Relaxed structures from a DFT study of these cases:
- In in place of one Co atom 0.7 Å below the Si-terminated CoSi2(111) surface
- In in place of one Co atom 3.8 Å below the Si-terminated CoSi2(111) surface

They can include metastable forms, forms that only their symmetry keeps from distorting, and reference structures, such as a clean host or a free molecule. Many lattices were held, and may come from another functional. Learned potentials proposed many of the starting structures, and made any amorphous part.

A slab (15 Co, 1 In and 32 Si atoms), relaxed in rev-vdW-DF2 with the first 12 atoms held:
48
Lattice="7.5604 0 0 -3.7802 6.5475 0 0 0 24.3" pbc="T T F"
Si 0 2.183 5.5
Si 3.78 2.183 5.5
Si -1.89 5.456 5.5
Si 1.89 5.456 5.5
Co 1.89 1.091 6.272
Co 5.67 1.091 6.272
Co 0 4.365 6.272
Co 3.78 4.365 6.272
Si 0 0 7.043
Si 3.78 0 7.043
Si -1.89 3.274 7.043
Si 1.89 3.274 7.043
Si 5.671 1.091 8.549
Si 1.89 1.094 8.559
Si 0.003 4.364 8.559
Si 3.778 4.364 8.559
Co 0.001 0 9.363
Co 3.78 0 9.363
Co -1.89 3.274 9.363
Co 1.89 3.274 9.409
Si -1.89 5.456 10.139
Si -0.008 2.178 10.158
Si 3.789 2.178 10.157
Si 1.89 5.466 10.158
Si 0 0.001 11.657
Si 3.782 0.001 11.657
Si -1.889 3.273 11.657
Si 1.891 3.274 11.719
Co -0.02 2.171 12.492
Co 3.801 2.171 12.491
Co -1.889 5.457 12.463
Co 1.891 5.481 12.493
Si 1.891 1.102 13.193
Si 5.671 1.092 13.209
Si 0.01 4.36 13.194
Si 3.772 4.36 13.193
Si -1.888 5.456 14.739
Si -0.05 2.153 14.795
Si 3.833 2.153 14.794
Si 1.892 5.516 14.795
Co 1.892 1.098 15.503
Co 0.008 4.361 15.503
Co 3.776 4.361 15.503
Si 1.892 3.274 16.075
Si -1.888 3.389 16.206
Si -3.679 6.49 16.206
Si -0.096 6.491 16.207
In 5.674 1.092 17.63

A slab (15 Co, 1 In and 32 Si atoms), relaxed in rev-vdW-DF2 with the first 12 atoms held:
48
Lattice="7.5604 0 0 -3.7802 6.5475 0 0 0 24.3" pbc="T T F"
Si 0 2.183 5.5
Si 3.78 2.183 5.5
Si -1.89 5.456 5.5
Si 1.89 5.456 5.5
Co 1.89 1.091 6.272
Co 5.67 1.091 6.272
Co 0 4.365 6.272
Co 3.78 4.365 6.272
Si 0 0 7.043
Si 3.78 0 7.043
Si -1.89 3.274 7.043
Si 1.89 3.274 7.043
Si 1.89 1.091 8.548
Si 5.67 1.103 8.547
Si -0.01 4.359 8.547
Si 3.791 4.359 8.547
Co 0.01 0.005 9.388
Co 3.771 0.005 9.387
Co -1.89 3.274 9.399
Co 1.89 3.262 9.388
Si 1.89 5.456 9.996
Si -0.024 2.196 10.2
Si 3.804 2.196 10.2
Si -1.89 5.428 10.199
Si 0.202 0.116 11.647
Si 3.579 0.116 11.646
Si 1.89 3.041 11.647
Si -1.89 3.274 11.704
Co 0.002 2.181 12.607
Co 3.779 2.181 12.607
Co -1.889 5.458 12.607
In 1.891 5.456 12.684
Si 1.89 1.091 13.496
Si 5.671 1.359 13.574
Si -0.232 4.23 13.574
Si 4.013 4.23 13.573
Si 0.028 2.166 15.032
Si 3.752 2.166 15.031
Si -1.89 5.489 15.031
Si 1.889 5.456 15.394
Co 1.89 1.091 15.814
Co 5.67 1.118 15.83
Co -0.024 4.351 15.83
Co 3.803 4.352 15.829
Si 0.028 0.016 16.549
Si 3.751 0.017 16.549
Si 1.89 3.241 16.549
Si -1.891 3.274 16.555

A slab (15 Co, 1 In and 32 Si atoms), relaxed in rev-vdW-DF2 with the first 12 atoms held:
48
Lattice="7.5604 0 0 -3.7802 6.5475 0 0 0 24.3" pbc="T T F"
Si 0 2.183 5.5
Si 3.78 2.183 5.5
Si -1.89 5.456 5.5
Si 1.89 5.456 5.5
Co 1.89 1.091 6.272
Co 5.67 1.091 6.272
Co 0 4.365 6.272
Co 3.78 4.365 6.272
Si 0 0 7.043
Si 3.78 0 7.043
Si -1.89 3.274 7.043
Si 1.89 3.274 7.043
Si 5.67 1.085 8.545
Si 0.006 4.368 8.545
Si 3.775 4.368 8.545
Si 1.89 1.091 8.582
Co -1.89 3.274 9.333
Co 1.891 3.301 9.389
Co 0.023 6.534 9.389
Co 3.756 6.534 9.389
Si 0.004 2.181 10.113
Si 3.777 2.18 10.113
Si -1.89 5.46 10.113
Si 1.89 5.456 10.199
Si -1.889 3.273 11.578
Si 0.008 0.005 11.681
Si 3.773 0.004 11.681
Si 1.891 3.264 11.681
Co 0.005 2.181 12.434
Co 3.777 2.179 12.434
Co -1.89 5.46 12.434
Si 1.891 1.091 13.244
Si 5.672 1.288 13.235
Si -0.171 4.267 13.235
Si 3.951 4.265 13.235
In 1.891 5.456 14.199
Si 0.006 2.18 14.793
Si 3.776 2.179 14.792
Si -1.89 5.462 14.792
Co 1.891 1.091 15.579
Co 5.671 1.086 15.583
Co 0.005 4.367 15.582
Co 3.777 4.367 15.582
Si 0.065 0.036 16.218
Si 3.717 0.037 16.218
Si 1.891 3.2 16.218
Si -1.89 3.273 16.219
Si 1.891 5.456 17.33
